Relaxed crystal structures

Ta4WRu (Cmmm), relaxed in r2SCAN:
{"group": "Cmmm", "cell": {"a": 4.523, "b": 9.85, "c": 4.525}, "sites": [["Ta", "4i", 0, 0.3384, 0], ["Ta", "4j", 0, 0.16, 0.5], ["W", "2a", 0, 0, 0], ["Ru", "2c", 0.5, 0, 0.5]]}

NiRuSi4 (P4/mmm), relaxed in r2SCAN:
{"group": "P4/mmm", "cell": {"a": 3.835, "c": 5.655}, "sites": [["Ni", "1a", 0, 0, 0], ["Ru", "1d", 0.5, 0.5, 0.5], ["Si", "4i", 0, 0.5, 0.2361]]}

RuCuZn4 (Amm2), relaxed in r2SCAN:
{"group": "Amm2", "cell": {"a": 4.259, "b": 8.095, "c": 4.611}, "sites": [["Ru", "2a", 0, 0, 0], ["Zn", "4d", 0, 0.336, -0.0018], ["Cu", "2b", 0.5, 0, 0.3553], ["Zn", "4e", 0.5, 0.3359, 0.3515]]}

RuBe4Al (F-43m), relaxed in r2SCAN-L:
{"group": "F-43m", "cell": {"a": 6.107}, "sites": [["Al", "4a", 0, 0, 0], ["Ru", "4c", 0.25, 0.25, 0.25], ["Be", "16e", 0.6234, 0.6234, 0.6234]]}

RuRhAl4 (P4/mmm), relaxed in r2SCAN:
{"group": "P4/mmm", "cell": {"a": 3.149, "c": 8.376}, "sites": [["Ru", "1a", 0, 0, 0], ["Rh", "1d", 0.5, 0.5, 0.5], ["Al", "2g", 0, 0, 0.3405], ["Al", "2h", 0.5, 0.5, 0.1585]]}

TaW4Ru (P4mm), relaxed in revTPSS:
{"group": "P4mm", "cell": {"a": 3.15, "c": 9.451}, "sites": [["Ru", "1a", 0, 0, 0], ["Ta", "1b", 0.5, 0.5, 0.1631], ["W", "1a", 0, 0, 0.3353], ["W", "1b", 0.5, 0.5, 0.4985], ["W", "1a", 0, 0, 0.669], ["W", "1b", 0.5, 0.5, 0.8262]]}

HfTa4Ru (P4mm), relaxed in r2SCAN:
{"group": "P4mm", "cell": {"a": 3.241, "c": 10.103}, "sites": [["Ru", "1a", 0, 0, 0], ["Hf", "1b", 0.5, 0.5, 0.1639], ["Ta", "1a", 0, 0, 0.3489], ["Ta", "1b", 0.5, 0.5, 0.5135], ["Ta", "1a", 0, 0, 0.6772], ["Ta", "1b", 0.5, 0.5, 0.8487]]}

Ta4ReRu (Cmmm), relaxed in r2SCAN:
{"group": "Cmmm", "cell": {"a": 4.5, "b": 9.835, "c": 4.506}, "sites": [["Ta", "4i", 0, 0.3384, 0], ["Ta", "4j", 0, 0.1614, 0.5], ["Re", "2a", 0, 0, 0], ["Ru", "2c", 0.5, 0, 0.5]]}
